Relaxed structures: Fm-3m RbCl(100) on P3121 GeO2(10-11)

5 cells of RbCl(100) on 3 of GeO2(10-11), with [031] along [1-10-1]; the film is strained by +0.9% and −3.4% in the plane and +0.5% along its normal. The learned potential PET-MAD placed the film on the substrate, for up to three pairs of terminations. DFT then relaxed up to 6 Å on each side of the interface, with the rest of the substrate held and the rest of the film rigid, and the same atoms of each slab alone.

The interface (30 Cl, 54 Ge, 108 O and 30 Rb atoms), relaxed in r2SCAN+rVV10:
222
Lattice="-7.3912 -7.081 0 7.3912 -7.081 0 0 0 53.76" pbc="T T F"
O 1.524 -12.235 7.367
O -0.94 -5.154 7.367
O 3.988 -5.154 7.367
O -0.445 -10.129 8.076
O -2.909 -3.048 8.076
O 2.019 -3.048 8.076
Ge 0.605 -11.501 8.518
Ge -1.859 -4.419 8.518
Ge 3.069 -4.419 8.518
O -2.608 -8.377 8.662
O 2.32 -8.377 8.662
O -0.144 -1.296 8.662
Ge -1.002 -8.905 9.114
Ge 3.925 -8.905 9.114
Ge 1.462 -1.824 9.114
O -5.106 -7.354 9.212
O -0.179 -7.354 9.212
O 4.749 -7.354 9.212
O -0.537 -12.542 9.523
Ge -3.435 -7.1 9.466
Ge 1.492 -7.1 9.466
Ge 6.42 -7.1 9.466
O -3 -5.461 9.523
O 1.927 -5.461 9.523
O 1.402 -10.815 10.003
O -1.062 -3.733 10.003
O 3.866 -3.734 10.003
O -1.032 -9.365 10.824
O 3.895 -9.365 10.824
O 1.431 -2.284 10.824
O -3.124 -7.446 11.42
O 1.803 -7.446 11.42
O 6.731 -7.446 11.42
Ge 1.156 -11.416 11.596
Ge -1.308 -4.335 11.596
Ge 3.62 -4.335 11.596
O -5.387 -5.863 11.896
O -0.46 -5.863 11.896
O 4.468 -5.863 11.896
Ge -2.12 -8.883 12.058
Ge 2.807 -8.883 12.058
Ge 0.343 -1.802 12.058
O -0.425 -11.698 12.282
O -2.889 -4.617 12.282
O 2.039 -4.617 12.282
Ge -3.773 -6.081 12.484
Ge 1.154 -6.081 12.484
Ge 6.082 -6.081 12.484
O -3.201 -10.109 12.628
O 1.726 -10.109 12.628
O -0.737 -3.028 12.628
O -1.168 -8.378 13.415
O 3.76 -8.378 13.415
O 1.296 -1.297 13.415
O -3.632 -6.617 14.126
O 1.296 -6.617 14.126
O 6.223 -6.617 14.126
O 1.726 -11.968 14.913
O -0.737 -4.887 14.913
O 4.19 -4.887 14.913
Ge -1.364 -8.863 15.088
Ge 3.564 -8.863 15.088
Ge 1.1 -1.782 15.088
O -0.559 -10.393 15.377
O -3.022 -3.312 15.377
O 1.905 -3.312 15.377
Ge -4.664 -6.212 15.473
Ge 0.264 -6.212 15.473
Ge 5.191 -6.212 15.473
O -3.022 -9.112 15.569
O 1.905 -9.112 15.569
O -0.559 -2.031 15.569
Ge 1.1 -10.642 15.859
Ge -1.364 -3.561 15.859
Ge 3.564 -3.561 15.859
O -5.665 -7.537 16.033
O -0.737 -7.537 16.033
O 4.19 -7.537 16.033
O -1.168 -12.887 16.82
O -3.632 -5.806 16.82
O 1.296 -5.806 16.82
O 1.296 -11.127 17.532
O -1.168 -4.046 17.532
O 3.76 -4.046 17.532
O -0.737 -9.396 18.318
O 4.19 -9.396 18.318
O 1.726 -2.315 18.318
Ge -3.827 -6.292 18.493
Ge 1.1 -6.292 18.493
Ge 6.027 -6.292 18.493
O -3.022 -7.822 18.783
O 1.905 -7.822 18.783
O -0.559 -0.74 18.783
Ge 0.264 -10.721 18.879
Ge -2.2 -3.64 18.879
Ge 2.727 -3.64 18.879
O -5.486 -6.54 18.974
O -0.559 -6.54 18.974
O 4.369 -6.54 18.974
Ge -6.291 -8.07 19.264
Ge -1.364 -8.07 19.264
Ge 3.564 -8.07 19.264
O -0.737 -12.047 19.439
O -3.201 -4.966 19.439
O 1.726 -4.966 19.439
O -3.632 -10.316 20.226
O 1.296 -10.316 20.226
O -1.168 -3.235 20.226
O -1.168 -8.555 20.937
O 3.76 -8.555 20.937
O 1.296 -1.474 20.937
O -3.232 -6.819 21.68
O 6.602 -6.809 21.767
Ge 1.098 -10.803 21.895
O 1.834 -6.83 21.941
Ge -1.345 -3.77 21.891
Ge 3.602 -3.715 21.905
O -0.459 -5.275 22.063
O 1.893 -12.33 22.183
Ge -2.226 -8.12 22.241
Ge 0.228 -1.061 22.246
O 4.387 -5.226 22.288
O -3.017 -4.012 22.332
O -0.549 -11.052 22.407
Ge 2.82 -8.208 22.362
O 1.947 -3.942 22.391
Ge -3.852 -5.516 22.675
Ge 1.143 -5.452 22.733
Ge -1.346 -12.573 22.778
O -0.723 -2.416 22.81
O -3.155 -9.469 22.859
O 1.764 -9.511 22.866
O -6.102 -7.704 23.553
O -1.188 -7.648 23.572
O 3.934 -7.948 23.694
O -3.68 -6.098 24.306
O -1.134 -13.062 24.435
O 1.194 -5.722 24.484
O -1.282 -4.369 24.554
Ge -1.278 -8.275 25.183
Ge 1.156 -1.141 25.2
O 1.831 -11.424 25.334
O -0.419 -9.775 25.347
Ge 3.717 -8.208 25.411
O 4.26 -4.321 25.353
O 2.008 -2.678 25.361
Ge -0.194 -5.423 25.499
O -0.486 -1.536 25.675
O 2.036 -8.509 25.794
Ge -4.445 -5.664 25.839
Ge -1.274 -3.087 25.792
O -2.854 -8.523 25.895
Ge -3.805 -9.987 26.024
Ge 1.166 -10.009 26.031
Ge 5.44 -5.554 25.951
O 4.47 -9.678 26.083
O -5.582 -7.013 26.243
O -0.65 -6.965 26.178
O 4.29 -6.881 26.353
O -0.285 -4.207 26.831
O -3.493 -5.405 27.185
O -1.044 -12.235 27.296
Cl -4.124 -10.026 28.205
Cl 0.845 -9.973 28.189
Rb -1.862 -7.173 28.665
Rb -5.908 -6.04 28.912
Rb 3.786 -9.123 29.11
Rb 4.794 -5.506 29.565
Cl 1.766 -6.643 29.781
Rb 0.106 -3.965 29.798
Cl -0.739 -0.958 29.935
Cl -3.028 -4.85 30.288
Cl 4.891 -4.866 32.854
Rb 1.876 -6.41 33.038
Cl -1.096 -7.809 33.139
Rb 6.34 -7.789 33.129
Cl 0.48 -3.543 33.098
Rb 0.5 -10.555 33.153
Cl 3.407 -9.157 33.173
Rb -4.029 -9.127 33.187
Cl -5.551 -6.344 33.178
Rb -2.551 -4.942 33.28
Cl 0.431 -10.587 36.422
Cl -4.004 -9.171 36.422
Rb 3.388 -9.171 36.422
Rb -1.047 -7.754 36.422
Cl 6.344 -7.754 36.422
Rb -5.482 -6.338 36.422
Cl 1.909 -6.338 36.422
Cl -2.525 -4.922 36.422
Rb 4.866 -4.922 36.422
Rb 0.431 -3.506 36.422
Rb 0.431 -10.587 39.715
Rb -4.004 -9.171 39.715
Cl 3.388 -9.171 39.715
Cl -1.047 -7.754 39.715
Rb 6.344 -7.754 39.715
Cl -5.482 -6.338 39.715
Rb 1.909 -6.338 39.715
Rb -2.525 -4.922 39.715
Cl 4.866 -4.922 39.715
Cl 0.431 -3.506 39.715
Cl 0.436 -10.577 43.02
Cl -3.999 -9.161 43.02
Rb 3.396 -9.161 43.008
Rb -1.039 -7.745 43.008
Cl 6.349 -7.745 43.02
Rb -5.473 -6.329 43.008
Cl 1.914 -6.329 43.02
Cl -2.521 -4.912 43.02
Rb 4.874 -4.913 43.008
Rb 0.44 -3.496 43.008
Rb 0.429 -10.58 46.274
Rb -4.006 -9.164 46.274
Cl 3.384 -9.162 46.276
Cl -1.05 -7.746 46.276
Rb 6.342 -7.748 46.274
Cl -5.485 -6.33 46.276
Rb 1.907 -6.331 46.274
Rb -2.527 -4.915 46.274
Cl 4.863 -4.914 46.276
Cl 0.428 -3.498 46.276

The strained slab of Fm-3m RbCl(100) alone (30 Cl and 30 Rb atoms), relaxed in r2SCAN+rVV10:
60
Lattice="-7.3912 -7.081 0 7.3912 -7.081 0 0 0 30.24" pbc="T T F"
Cl 0.442 -10.555 6.919
Cl -3.991 -9.136 6.915
Rb 3.397 -9.138 6.923
Rb -1.037 -7.72 6.917
Cl 6.355 -7.711 6.922
Rb -5.469 -6.305 6.91
Cl 1.926 -6.301 6.921
Cl -2.518 -4.887 6.914
Rb 4.877 -4.884 6.921
Rb 0.444 -3.466 6.919
Rb 0.452 -10.555 10.188
Rb -3.99 -9.146 10.18
Cl 3.409 -9.131 10.179
Cl -1.032 -7.719 10.177
Rb 6.375 -7.72 10.188
Cl -5.461 -6.306 10.167
Rb 1.935 -6.305 10.187
Rb -2.511 -4.889 10.182
Cl 4.886 -4.89 10.174
Cl 0.449 -3.476 10.178
Cl 0.45 -10.561 13.476
Cl -3.985 -9.145 13.476
Rb 3.406 -9.145 13.476
Rb -1.029 -7.729 13.476
Cl 6.362 -7.729 13.476
Rb -5.463 -6.312 13.476
Cl 1.928 -6.312 13.476
Cl -2.507 -4.896 13.476
Rb 4.884 -4.896 13.476
Rb 0.45 -3.48 13.476
Rb 0.45 -10.561 16.769
Rb -3.985 -9.145 16.769
Cl 3.406 -9.145 16.769
Cl -1.029 -7.729 16.769
Rb 6.362 -7.729 16.769
Cl -5.463 -6.312 16.769
Rb 1.928 -6.312 16.769
Rb -2.507 -4.896 16.769
Cl 4.884 -4.896 16.769
Cl 0.45 -3.48 16.769
Cl 0.454 -10.551 20.074
Cl -3.98 -9.135 20.074
Rb 3.415 -9.135 20.062
Rb -1.02 -7.719 20.062
Cl 6.367 -7.719 20.074
Rb -5.455 -6.303 20.062
Cl 1.933 -6.303 20.074
Cl -2.502 -4.886 20.074
Rb 4.893 -4.887 20.062
Rb 0.458 -3.47 20.062
Rb 0.448 -10.554 23.328
Rb -3.987 -9.138 23.328
Cl 3.403 -9.137 23.33
Cl -1.032 -7.72 23.33
Rb 6.361 -7.722 23.328
Cl -5.466 -6.304 23.33
Rb 1.926 -6.306 23.328
Rb -2.509 -4.889 23.328
Cl 4.881 -4.888 23.33
Cl 0.446 -3.472 23.33
